Relaxed surfaces of Ba4Mn2SbTiO11 (I41md)

Miller indices refer to the conventional cell with roughly a = 8.1 Å, c = 16.3 Å. A slab's termination, or an adsorbate's site, needn't be the most stable one. Unless it was free, the lattice is the bulk crystal's, which may come from another functional.

A (101) slab (16 Ba, 8 Mn, 44 O, 4 Sb and 4 Ti atoms, net moment 2 μB), relaxed in r2SCAN with the first 34 atoms held:
76
Lattice="8.0286 0 0 -4.0143 9.1893 0 0 0 30.244" pbc="T T F"
O 2.023 2.041 12.409
O 6.006 2.041 12.409
Sb 0 2.068 12.422
Ti 4.014 2.115 12.445
O 0 6.629 12.423
O 4.014 6.61 12.493
O 4.014 3.758 13.242
O 0 3.863 13.294
Ba -2 8.508 13.344
Ba 2 8.508 13.344
O 0 1.169 14.181
O 4.014 1.175 14.209
Mn 4.014 5.628 14.151
O -1.998 5.766 14.218
O 1.998 5.766 14.218
Ti 0 5.833 14.25
O 0 7.475 15.048
Ba 2.03 3.05 15.122
Ba 5.999 3.05 15.122
O 4.014 4.932 15.948
Mn 4.014 0.157 15.956
O 2.094 0.3 16.026
O 5.935 0.3 16.026
O 0 4.889 16.006
Mn 0 0.471 16.109
Ba -2 6.774 16.913
Ba 2 6.774 16.913
O 0 2.269 16.982
Sb 0 4.032 17.838
O 1.975 3.996 17.821
O 6.053 3.996 17.821
O 0 8.602 17.837
O 4.014 8.577 17.85
Mn 4.014 4.189 17.914
Ba -2.018 6.777 8.097
O 5.871 4.164 8.626
O 2.043 3.655 8.707
Mn 3.965 3.789 8.829
Mn 0.056 4.011 8.913
O -0.148 8.522 8.92
O 4.146 8.299 9.017
Ba 6.059 0.933 9.691
Ba 1.994 1.118 9.761
O -0.039 5.803 9.756
O 4.055 2.803 10.611
O -0.058 2.882 10.611
Sb 0.033 7.557 10.613
O -2.045 7.408 10.693
O 2.039 7.567 10.721
Mn 4.031 7.63 10.721
O 0.009 0.302 11.549
Ba 2.018 4.85 11.541
O 3.999 0.119 11.559
Ba -2.012 4.79 11.562
Ba 5.996 1.129 18.685
Ba 2.038 1.188 18.707
O -0.011 5.797 18.691
O 4.049 5.97 18.753
O 0.044 3.109 19.629
O 3.972 3.197 19.65
O 2.012 7.624 19.595
O -2 7.755 19.601
Sb 4.011 7.697 19.708
Ti 0.074 7.696 19.756
O 4.039 0.198 20.524
O 0.08 0.341 20.57
Ba -2.016 4.983 20.62
Ba 1.952 4.975 20.86
Mn 4.051 2.046 21.114
O 5.971 2.213 21.31
Ti -0.201 2.265 21.271
O -0.137 6.771 21.281
O 4.171 6.778 21.421
O 2.262 1.995 21.526
Ba -1.914 8.586 22.183
O 0.087 3.6 22.306

A (100) slab (24 Ba, 12 Mn, 66 O, 6 Sb and 6 Ti atoms, net moment 2 μB), relaxed in r2SCAN:
114
Lattice="8.0286 0 0 0 16.5321 0 0 0 27.8886" pbc="T T F"
O 3.834 4.324 8.049
O 0.188 4.452 8.008
Ba 2.09 6.47 8.022
Ba 6.011 10.058 8.034
Ba 2.033 2.373 8.096
Ba 6.012 6.227 8.062
O 7.894 8.122 8.074
O 4.148 8.27 8.127
O 5.681 12.106 9.6
Sb 4.159 0.079 9.779
O 1.67 0.165 9.778
Ti 4.043 4.251 9.845
O 0.035 2.315 9.87
Sb 8.022 4.295 9.943
Ti 0.143 8.397 9.854
O 7.981 10.249 9.856
O 2.097 12.471 9.915
Mn 3.954 12.756 9.915
O 6.029 4.324 9.967
O 4.01 6.165 10.024
Mn 4.043 8.196 9.975
O 2.018 8.277 9.972
O 5.921 8.404 10.046
Mn 0.136 12.191 10
O 4.083 14.573 10.017
O 6.163 0.051 10.052
O 3.938 2.325 10.068
O 1.99 4.256 10.072
O 8.011 6.28 10.121
Mn 7.98 0.449 10.187
O 3.97 0.083 11.843
Ba 2.003 14.601 11.844
Ba 5.93 2.251 11.926
Ba 2.036 10.408 11.901
Ba 6.03 10.423 11.911
Ba 6.029 14.56 11.937
Ba 2.069 2.209 11.975
O 7.987 4.13 11.99
Ba 2.051 6.284 11.968
Ba 5.991 6.336 11.955
O 0.028 8.417 11.983
O 3.964 8.371 12.02
O 4.077 12.481 11.98
O 7.95 12.52 11.97
O 0.046 0.151 12.065
O 4.044 4.313 12.11
Ti 4.014 0.129 13.944
O 5.995 0.068 13.909
O 4.014 1.982 13.944
Mn 4.014 4.075 13.944
O 1.945 4.172 13.92
Mn 0 4.381 13.944
O 0 6.426 13.944
Sb 0 8.403 13.944
O 5.974 8.355 13.916
Mn 4.014 8.541 13.944
O 0 10.397 13.944
O 4.014 10.548 13.944
O 1.993 12.511 13.872
Sb 4.014 12.521 13.944
Ti 0 12.584 13.944
O 0 14.426 13.944
O 4.014 14.543 13.944
Mn 0 16.451 13.944
O 2.033 0.068 13.98
O 6.084 4.172 13.969
O 2.055 8.355 13.972
O 6.035 12.511 14.017
O 7.983 0.151 15.823
O 3.985 4.313 15.778
Ba 5.96 2.209 15.913
O 0.042 4.13 15.899
Ba 2.038 6.336 15.933
Ba 5.978 6.284 15.92
O 4.064 8.371 15.869
O 8 8.417 15.906
O 0.079 12.52 15.919
O 3.952 12.481 15.909
O 4.059 0.083 16.046
Ba 2.098 2.251 15.963
Ba 1.998 10.423 15.977
Ba 5.993 10.408 15.988
Ba 2 14.56 15.952
Ba 6.025 14.601 16.045
Mn 0.049 0.449 17.701
O 1.866 0.051 17.837
O 4.09 2.325 17.821
O 6.038 4.256 17.817
O 0.018 6.28 17.768
O 2.107 8.404 17.843
Sb 0.006 4.295 17.946
O 1.999 4.324 17.921
O 4.018 6.165 17.864
Mn 3.985 8.196 17.914
O 6.011 8.277 17.917
Mn 7.892 12.191 17.889
O 3.946 14.573 17.872
O 7.994 2.315 18.018
Ti 3.986 4.251 18.044
Ti 7.886 8.397 18.034
O 0.048 10.249 18.033
O 5.931 12.471 17.973
Mn 4.074 12.756 17.974
Sb 3.87 0.079 18.109
O 6.358 0.165 18.11
O 2.348 12.106 18.289
Ba 5.996 2.373 19.792
O 4.194 4.324 19.84
Ba 2.017 6.227 19.826
O 0.134 8.122 19.814
O 3.88 8.27 19.762
O 7.841 4.452 19.881
Ba 5.939 6.47 19.866
Ba 2.017 10.058 19.854

A (101) slab (16 Ba, 8 Mn, 44 O, 4 Sb and 4 Ti atoms, net moment 1.4 μB), relaxed in r2SCAN with the first 28 atoms held:
76
Lattice="8.0286 0 0 -4.0143 9.1893 0 0 0 29.4395" pbc="T T F"
O 2.017 0.084 12.426
O 6.012 0.084 12.426
O 0 4.676 12.39
O 4.014 4.682 12.418
Mn 4.014 9.135 12.359
Ti 4.014 0.151 12.459
O 4.014 1.793 13.257
Ba -2.03 6.557 13.331
Ba 2.03 6.557 13.331
Mn 4.014 3.664 14.165
O 2.094 3.807 14.234
O 5.935 3.807 14.234
O 0 8.396 14.214
O 4.014 8.439 14.156
Mn 0 3.978 14.318
Ba 2.014 1.092 15.122
Ba 6.014 1.092 15.122
O 0 5.776 15.191
O 4.014 2.92 16.046
O -1.975 7.503 16.03
Sb 0 7.539 16.047
O 1.975 7.503 16.03
O 0 2.895 16.058
Mn 4.014 7.696 16.123
O 4.014 0.145 16.919
O 0 0.305 16.996
Ba -2.03 4.797 16.955
Ba 2.03 4.797 16.955
O 0 9.051 8.051
Ba 2.083 4.629 8.165
Ba 5.946 4.629 8.165
Sb 4.014 1.706 8.518
O 1.829 1.904 8.716
O 6.199 1.904 8.716
O 0 6.261 8.819
O 4.014 6.337 8.841
Mn 0 1.92 9.125
O 0 3.783 9.744
Ba -1.97 8.324 9.655
Ba 1.97 8.324 9.655
O 4.014 3.848 9.814
O 4.014 1.025 10.537
O -1.997 5.572 10.628
Sb 0 5.591 10.648
O 1.997 5.572 10.628
Ti 4.014 5.63 10.647
O 0 0.917 10.728
Ba 2.102 2.833 11.545
Ba 5.927 2.833 11.545
O 4.014 7.318 11.469
O 0 7.403 11.478
O 4.014 6.687 17.658
O 2.016 2.023 17.835
O 6.013 2.023 17.835
O 0 6.685 17.801
Sb 0 2.069 17.883
Ti 4.014 2.118 17.914
O 4.014 3.798 18.595
O 0 3.855 18.662
Ba -1.979 8.42 18.806
Ba 1.979 8.42 18.806
O -2.044 5.754 19.525
O 2.044 5.754 19.525
O 4.014 1.256 19.629
Mn 4.014 5.598 19.624
O 0 1.173 19.654
Ti 0 5.795 19.879
O 0 7.566 20.507
Ba 2.04 3.178 20.643
Ba 5.989 3.178 20.643
O 4.014 4.733 21.141
Mn 4.014 0.095 21.238
O 0 4.715 21.236
Mn 0 0.293 21.428
O 2.075 0.356 21.489
O 5.954 0.356 21.489

A (105) slab (32 Ba, 16 Mn, 88 O, 8 Sb and 8 Ti atoms, net moment 1.6 μB), relaxed in r2SCAN with the first 57 atoms held:
152
Lattice="8.0286 0 0 -4.0143 21.7069 0 0 0 28.0292" pbc="T T F"
O 4.014 1.881 11.827
Mn 0 6.273 11.948
O 2.017 6.331 12.089
O 6.012 6.331 12.089
O 0 17.207 12.061
O 4.014 17.193 12.086
Ti 4.014 6.359 12.159
O 4.014 10.811 12.426
Ba -2.03 21.683 12.492
Ba 2.03 21.683 12.492
O 0 10.879 12.591
Mn 4.014 15.27 12.712
O 4.014 4.487 12.841
O 0 4.557 12.826
O -2.094 15.331 12.859
O 2.094 15.331 12.859
Mn 0 15.403 13.035
O 4.014 19.764 13.083
O 0 19.809 13.191
Ba 2.014 8.96 13.262
Ba 6.014 8.96 13.262
O 2.039 2.612 13.602
Sb 4.014 2.628 13.639
O 5.989 2.612 13.602
O 0 13.436 13.614
O 4.014 13.464 13.622
Mn 0 2.694 13.8
O 4.014 7.055 13.847
Ba -2.03 17.985 14.015
Ba 2.03 17.985 14.015
O 0 0.685 14.421
O 4.014 0.746 14.382
O -2.023 11.614 14.376
Sb 0 11.625 14.403
O 2.023 11.614 14.376
Ti 4.014 11.645 14.452
Ba 2.014 5.29 14.773
Ba 6.014 5.29 14.773
O 0 16.165 14.884
Mn 4.014 20.556 15.005
O 0 9.784 15.118
O 4.014 9.769 15.143
O -1.998 20.614 15.147
O 1.998 20.614 15.147
Ti 0 20.643 15.216
O 4.014 3.387 15.484
Ba -2.03 14.26 15.549
Ba 2.03 14.26 15.549
O 0 3.455 15.648
Mn 4.014 7.847 15.77
O 2.094 7.907 15.917
O 5.935 7.907 15.917
O 0 18.77 15.898
O 4.014 18.841 15.884
Mn 0 7.98 16.093
O 4.014 12.34 16.14
O 0 12.385 16.248
O 1.286 5.315 7.744
O 6.141 5.015 8.03
Sb 4.156 4.655 8.098
Ba 2 11.183 8.148
O 3.936 15.3 8.281
Ti -0.105 4.611 8.516
O 3.889 9.192 8.801
O 1.75 13.575 8.846
Ba -2.043 20.162 8.951
Ba 2.073 20.162 8.95
O 4.091 2.999 9.053
O -1.93 13.746 9.08
Ti 4.234 13.85 9.15
O 0.05 2.93 9.254
Mn -0.048 13.534 9.291
Ba 1.997 7.362 9.515
Ba 5.972 7.494 9.539
O 0.008 18.357 9.47
O 4.026 18.528 9.529
O 0.015 11.651 9.705
O 3.899 11.877 9.719
O 1.923 1.022 9.819
O 6.163 1.027 9.827
Mn 0.027 1.088 9.79
Mn 4.041 1.161 9.904
O 3.993 5.616 9.876
O -0.059 5.583 10.052
Ba 2.056 16.288 10.077
Ba -1.969 16.378 10.204
Sb 4.029 10.069 10.54
O 0.017 20.863 10.523
O 4.033 21.051 10.48
O 1.962 9.983 10.556
O 6.015 9.953 10.645
Mn -0.035 10.058 10.731
O 0.04 14.636 10.719
O 4.01 14.489 10.838
Ba 2.055 3.676 10.982
Ba 6.006 3.68 11.023
O 4.004 8.14 11.323
O -0.009 8.155 11.298
Sb 0.013 19.018 11.349
O -2.004 19.071 11.321
O 2.022 19.074 11.319
Ti 4.014 18.91 11.389
Ba -1.983 12.746 11.784
Ba 1.992 12.785 11.769
Ba 2.03 1.526 16.315
Ba 6.011 1.548 16.316
O 0.013 6.038 16.568
O -2.083 16.891 16.638
O 2.085 16.887 16.642
O 4.022 6.148 16.658
Sb 0 16.938 16.688
Mn 4.021 17.217 16.943
O -0.023 21.384 16.87
Ba 1.991 10.614 17.026
Ba 6.009 10.554 17.102
O 2.033 4.204 17.355
O 6.015 4.273 17.357
O -0.005 15.039 17.356
Sb -0.004 4.215 17.47
O 4.021 14.935 17.515
Ti 4.079 4.174 17.595
O -0.014 8.631 18.148
Mn 4.008 13.157 18.062
Ba 1.95 19.631 18.145
O 0.076 2.398 18.2
O 3.993 2.423 18.168
O -2.018 13.219 18.17
O 2.024 13.236 18.153
Ba -1.884 19.668 18.188
Ba 2.076 6.782 18.421
Ti -0.012 13.202 18.415
O -0.004 17.51 18.537
Ba 6.023 6.708 18.584
O 6.093 0.569 18.697
O 3.984 11.307 18.696
O 4.021 17.467 18.694
Mn 4.101 0.527 18.874
O 0.02 11.302 18.896
Mn -0.046 0.58 18.97
O 1.979 0.742 18.961
O 3.907 4.995 19.178
O 0.162 5.096 19.195
Ba -2.003 15.709 19.177
Ba 2.002 15.705 19.171
O 4.043 20.558 19.172
O 5.419 9.103 19.537
O 0.049 20.643 19.582
O 2.123 9.367 19.754
Mn 3.899 9.93 19.795
Ba 2.059 3.112 19.899
Sb 0.115 9.621 19.853
O 0 14.105 19.892

A (105) slab (32 Ba, 16 Mn, 88 O, 8 Sb and 8 Ti atoms, net moment 1.1 μB), relaxed in r2SCAN with the first 57 atoms held:
152
Lattice="8.0286 0 0 -4.0143 21.7069 0 0 0 28.0292" pbc="T T F"
O 4.014 1.881 11.827
Mn 0 6.273 11.948
O 2.017 6.331 12.089
O 6.012 6.331 12.089
O 0 17.207 12.061
O 4.014 17.193 12.086
Ti 4.014 6.359 12.159
O 4.014 10.811 12.426
Ba -2.03 21.683 12.492
Ba 2.03 21.683 12.492
O 0 10.879 12.591
Mn 4.014 15.27 12.712
O 4.014 4.487 12.841
O 0 4.557 12.826
O -2.094 15.331 12.859
O 2.094 15.331 12.859
Mn 0 15.403 13.035
O 4.014 19.764 13.083
O 0 19.809 13.191
Ba 2.014 8.96 13.262
Ba 6.014 8.96 13.262
O 2.039 2.612 13.602
Sb 4.014 2.628 13.639
O 5.989 2.612 13.602
O 0 13.436 13.614
O 4.014 13.464 13.622
Mn 0 2.694 13.8
O 4.014 7.055 13.847
Ba -2.03 17.985 14.015
Ba 2.03 17.985 14.015
O 0 0.685 14.421
O 4.014 0.746 14.382
O -2.023 11.614 14.376
Sb 0 11.625 14.403
O 2.023 11.614 14.376
Ti 4.014 11.645 14.452
Ba 2.014 5.29 14.773
Ba 6.014 5.29 14.773
O 0 16.165 14.884
Mn 4.014 20.556 15.005
O 0 9.784 15.118
O 4.014 9.769 15.143
O -1.998 20.614 15.147
O 1.998 20.614 15.147
Ti 0 20.643 15.216
O 4.014 3.387 15.484
Ba -2.03 14.26 15.549
Ba 2.03 14.26 15.549
O 0 3.455 15.648
Mn 4.014 7.847 15.77
O 2.094 7.907 15.917
O 5.935 7.907 15.917
O 0 18.77 15.898
O 4.014 18.841 15.884
Mn 0 7.98 16.093
O 4.014 12.34 16.14
O 0 12.385 16.248
O 1.287 5.309 7.745
O 6.141 5.009 8.031
Sb 4.155 4.65 8.097
Ba 2.011 11.194 8.131
O 3.94 15.298 8.285
Ti -0.104 4.608 8.517
O 3.89 9.181 8.797
O 1.771 13.578 8.888
Ba 2.073 20.16 8.95
Ba -2.043 20.162 8.95
O 4.091 2.994 9.054
O -1.932 13.745 9.094
Ti 4.235 13.846 9.157
O 0.05 2.925 9.255
Mn -0.043 13.511 9.305
Ba 1.997 7.364 9.514
Ba 5.97 7.497 9.537
O 0.009 18.356 9.471
O 4.025 18.53 9.528
O 0.006 11.619 9.61
O 3.91 11.877 9.718
O 1.924 1.018 9.82
O 6.161 1.023 9.828
Mn 0.027 1.086 9.791
Mn 4.041 1.16 9.904
O 3.992 5.61 9.875
O -0.059 5.577 10.053
Ba 2.048 16.271 10.073
Ba -1.963 16.366 10.198
Sb 4.025 10.066 10.535
O 0.017 20.863 10.524
O 4.033 21.049 10.483
O 1.978 9.991 10.562
O 6.001 9.945 10.654
Mn -0.036 10.056 10.724
O 4.013 14.49 10.848
O 0.034 14.634 10.751
Ba 2.054 3.678 10.98
Ba 6.007 3.682 11.022
O -0.006 8.14 11.305
O 4.001 8.129 11.324
Sb 0.013 19.019 11.348
O -2.003 19.07 11.323
O 2.021 19.074 11.321
Ti 4.014 18.91 11.387
Ba -1.987 12.738 11.778
Ba 1.997 12.779 11.761
Ba 2.03 1.524 16.311
Ba 6.012 1.546 16.312
O 0.013 6.051 16.561
O -2.082 16.891 16.639
O 2.084 16.888 16.643
O 4.022 6.153 16.66
Sb 0 16.94 16.688
Mn 4.022 17.217 16.942
O -0.022 21.385 16.871
Ba 1.993 10.617 17.026
Ba 6.008 10.56 17.104
O 2.031 4.21 17.354
O 6.016 4.278 17.355
O -0.005 15.039 17.356
Sb -0.004 4.217 17.467
O 4.02 14.938 17.513
Ti 4.08 4.174 17.593
O -0.014 8.633 18.141
Mn 4.012 13.16 18.062
Ba 1.951 19.633 18.142
O 0.076 2.403 18.203
O 3.993 2.426 18.167
O -2.021 13.221 18.169
O 2.019 13.237 18.153
Ba -1.884 19.668 18.186
Ba 2.079 6.784 18.424
Ti -0.005 13.205 18.416
O -0.003 17.511 18.538
Ba 6.021 6.709 18.586
O 6.094 0.573 18.696
O 3.981 11.311 18.699
O 4.022 17.468 18.694
Mn 4.101 0.528 18.872
O 0.02 11.303 18.896
Mn -0.046 0.582 18.969
O 1.98 0.744 18.96
O 3.907 4.995 19.176
O 0.16 5.104 19.188
Ba -2.003 15.709 19.176
Ba 2.004 15.71 19.172
O 4.043 20.56 19.17
O 5.42 9.104 19.536
O 0.05 20.645 19.581
O 2.122 9.365 19.751
Sb 0.114 9.621 19.85
Mn 3.899 9.931 19.796
Ba 2.06 3.111 19.897
O 0.002 14.107 19.893

A (112) slab (24 Ba, 12 Mn, 66 O, 6 Sb and 6 Ti atoms), relaxed in r2SCAN with the first 42 atoms held:
114
Lattice="10.0278 0 0 0 11.3541 0 0 0 29.7398" pbc="T T F"
Mn 3.551 0 12.48
Mn 8.564 2.839 12.48
Sb 3.695 5.677 12.58
Sb 8.709 8.516 12.58
Ba 0.394 0.011 13.73
O 2.913 1.358 13.69
O 7.927 1.48 13.69
Ba 5.407 2.827 13.73
O 2.871 4.28 13.708
O 7.883 4.264 13.742
O 5.34 5.677 13.709
O 2.861 7.107 13.742
O 7.875 7.085 13.742
O 0.326 8.516 13.709
O 2.869 9.928 13.742
O 7.885 9.912 13.708
Ba 0.369 5.666 13.765
Ba 5.383 8.527 13.765
Ti 7.145 5.677 14.949
Ti 2.131 8.516 14.949
Mn 7.245 0 15.018
Mn 2.232 2.839 15.018
O 8.65 5.677 15.983
O 3.636 8.516 15.983
O 8.893 0 16.15
O 1.239 1.397 16.085
O 6.253 1.442 16.085
O 3.879 2.839 16.15
Ba 8.809 2.86 16.078
O 1.236 4.319 16.131
O 6.28 4.269 16.063
Ba 3.782 5.698 16.096
O 1.27 7.103 16.071
O 6.284 7.09 16.071
Ba 8.796 8.494 16.096
O 1.266 9.924 16.063
O 6.25 9.874 16.131
Ba 3.795 11.333 16.078
Mn 0.337 5.677 17.16
Mn 5.35 8.516 17.16
Sb 0.481 0 17.259
Sb 5.495 2.839 17.259
Sb 1.864 2.901 7.991
Sb 6.878 11.292 7.991
O 6.005 1.366 8.977
O 0.991 1.472 8.977
O 0.91 4.261 8.988
O 5.924 9.932 8.988
O 3.456 2.862 9.107
O 6.052 4.13 9.144
Ba 3.891 5.768 9.088
Ba 8.906 8.425 9.088
O 1.037 10.062 9.144
O 8.469 11.33 9.107
O 1.026 6.961 9.234
O 6.039 7.231 9.234
Ba 8.571 2.868 9.253
Ba 3.557 11.325 9.253
Ti 5.349 2.899 10.189
Ti 0.335 11.294 10.189
Mn 0.439 5.671 10.311
Mn 5.452 8.522 10.311
O 1.829 0.061 11.292
O 6.843 2.778 11.292
O 9.448 4.273 11.347
O 4.434 9.92 11.347
O 4.434 1.325 11.402
O 9.448 1.514 11.402
O 4.478 4.265 11.365
O 2.107 5.649 11.434
Ba 7.015 5.677 11.391
O 4.451 7.112 11.371
O 9.464 7.081 11.371
Ba 2.002 8.516 11.391
O 7.121 8.544 11.434
O 9.492 9.927 11.365
Ba 6.993 0.034 11.495
Ba 1.98 2.804 11.495
O 7.164 2.849 18.332
O 4.668 7.08 18.339
O 9.683 7.112 18.34
O 2.15 11.344 18.332
Ba 7.137 0.015 18.351
O 4.721 1.448 18.44
O 9.733 1.39 18.44
Ba 2.122 2.824 18.35
O 4.651 4.269 18.353
O 9.837 4.35 18.421
O 4.822 9.842 18.422
O 9.667 9.923 18.352
Ba 7.186 5.676 18.495
Ba 2.172 8.517 18.494
Mn 3.969 5.669 19.679
Mn 8.984 8.526 19.679
Ti 8.929 2.888 19.807
Ti 3.916 11.305 19.807
O 2.86 6.821 20.308
O 7.868 7.378 20.304
O 3.057 4.275 20.522
O 8.083 9.925 20.526
O 8.093 4.215 20.583
O 5.389 5.683 20.649
O 0.377 8.506 20.65
O 3.077 9.98 20.583
Ba 5.646 3.011 20.722
Ba 0.324 5.834 20.715
Ba 5.333 8.358 20.717
Ba 0.632 11.181 20.723
O 3.043 1.337 20.764
O 8.051 1.504 20.764
O 0.471 2.866 20.815
O 5.485 11.323 20.815
Mn 2.243 2.889 21.485
Mn 7.256 11.304 21.487
